Relaxed surfaces of CaNi4Ga2 (P42/mnm)

Miller indices refer to the conventional cell with roughly a = 7.3 Å, c = 3.8 Å. A slab's termination, or an adsorbate's site, needn't be the most stable one. Unless it was free, the lattice is the bulk crystal's, which may come from another functional.

A (201) slab (8 Ca, 16 Ga and 32 Ni atoms), relaxed in r2SCAN:
56
Lattice="7.2069 0 0 0 10.4419 0 0 0 25.2524" pbc="T T F"
Ca 0.608 2.212 7.686
Ni 4.53 1.575 7.805
Ni 4.148 9.531 7.933
Ca 3.727 6.528 7.983
Ga 5.241 3.732 8.194
Ga 1.81 8.94 8.235
Ni 2.596 0.697 8.727
Ni 2.949 3.161 8.867
Ni 6.479 5.665 8.995
Ni 6.104 8.293 8.975
Ga 5.84 0.263 9.19
Ga 1.534 4.963 9.435
Ni 0.951 7.321 9.799
Ni 0.654 9.873 10.03
Ni 4.265 1.859 10.239
Ni 4.528 4.551 10.238
Ga 5.163 6.823 10.57
Ga 1.651 1.509 10.683
Ca 3.667 9.401 10.675
Ni 2.551 3.632 11.245
Ni 2.894 6.144 11.173
Ni 6.546 8.537 11.5
Ni 6.197 0.655 11.553
Ga 5.725 2.976 11.656
Ga 1.626 7.958 12.029
Ca 0.028 5.446 12.067
Ni 1.013 10.23 12.449
Ni 0.655 2.336 12.62
Ni 4.258 4.746 12.632
Ni 4.617 7.294 12.803
Ca 3.632 1.635 13.186
Ga 5.23 9.565 13.223
Ga 2.121 4.106 13.596
Ni 2.593 6.427 13.7
Ni 2.942 8.987 13.753
Ni 6.155 3.45 14.007
Ni 6.497 0.938 14.08
Ga 5.254 5.572 14.569
Ca 0.064 8.123 14.577
Ga 1.559 0.259 14.683
Ni 0.924 2.531 15.014
Ni 0.661 5.223 15.013
Ni 4.257 7.65 15.223
Ni 4.555 10.202 15.454
Ga 5.138 2.118 15.817
Ga 2.236 6.818 16.063
Ni 2.875 1.417 16.257
Ni 2.5 9.23 16.277
Ni 6.553 3.921 16.385
Ni 6.199 6.385 16.525
Ga 5.414 8.583 17.018
Ga 1.638 3.35 17.059
Ca 0.124 0.554 17.269
Ni 0.545 7.992 17.319
Ni 0.927 5.506 17.447
Ca 4.211 4.869 17.566

A (110) slab (12 Ca, 24 Ga and 48 Ni atoms), relaxed in r2SCAN with the first 36 atoms held:
84
Lattice="7.5561 0 0 3.778 10.1922 0 0 0 30.3082" pbc="T T F"
Ca 1.889 0 12.606
Ca 5.667 0 12.606
Ga 1.889 2.818 12.606
Ga 5.667 2.818 12.606
Ca 3.778 5.096 12.606
Ca 7.556 5.096 12.606
Ga 5.667 7.374 12.606
Ga 9.445 7.374 12.606
Ni 3.778 2.266 13.968
Ni 7.556 2.266 13.968
Ni 3.778 7.926 13.968
Ni 7.556 7.926 13.968
Ga 0 0 14.884
Ga 3.778 0 14.884
Ni 1.889 3.734 14.872
Ni 5.667 3.734 14.872
Ni 5.667 6.458 14.872
Ni 9.445 6.458 14.872
Ni 1.889 1.362 15.436
Ni 5.667 1.362 15.436
Ga 3.778 5.096 15.424
Ga 7.556 5.096 15.424
Ni 5.667 8.83 15.436
Ni 9.445 8.83 15.436
Ni 3.778 2.83 16.34
Ni 7.556 2.83 16.34
Ni 3.778 7.362 16.34
Ni 7.556 7.362 16.34
Ca 0 0 17.702
Ca 3.778 0 17.702
Ga 1.889 2.278 17.702
Ga 5.667 2.278 17.702
Ca 1.889 5.096 17.702
Ca 5.667 5.096 17.702
Ga 5.667 7.914 17.702
Ga 9.445 7.914 17.702
Ca 1.889 4.16 7.453
Ca 5.663 10.103 7.681
Ga 5.667 2.898 7.912
Ga 9.445 7.394 7.925
Ni 3.684 2.676 9.037
Ni 7.65 2.676 9.037
Ni 3.899 7.499 9.063
Ni 7.435 7.5 9.063
Ga 3.842 5.091 9.576
Ga 7.492 5.092 9.575
Ni 5.667 1.416 9.948
Ni 9.445 8.761 9.932
Ni 1.889 1.381 9.995
Ga 7.594 10.188 10.036
Ga 11.296 10.189 10.039
Ni 5.667 8.801 10.057
Ni 9.445 6.381 10.3
Ni 1.889 3.786 10.361
Ni 5.667 3.765 10.366
Ni 5.667 6.4 10.411
Ni 3.774 2.237 11.335
Ni 7.56 2.237 11.335
Ni 3.77 7.944 11.336
Ni 7.564 7.944 11.336
Ni 3.77 2.849 18.972
Ni 7.564 2.849 18.972
Ni 3.782 7.334 18.974
Ni 7.552 7.334 18.974
Ni 5.667 1.304 19.898
Ni 5.667 8.882 19.946
Ni 9.445 8.861 19.944
Ni 1.889 1.284 20.005
Ni 5.667 3.705 20.252
Ga 3.739 5.092 20.269
Ga 7.595 5.092 20.271
Ni 5.667 6.477 20.313
Ni 1.889 3.664 20.377
Ni 9.445 6.512 20.361
Ga 7.62 10.186 20.733
Ga 11.27 10.187 20.733
Ni 3.9 2.402 21.246
Ni 7.434 2.402 21.246
Ni 3.872 7.771 21.272
Ni 7.462 7.771 21.272
Ga 1.889 2.293 22.381
Ga 9.445 7.994 22.397
Ca 5.665 5.009 22.626
Ca 5.667 9.255 22.857
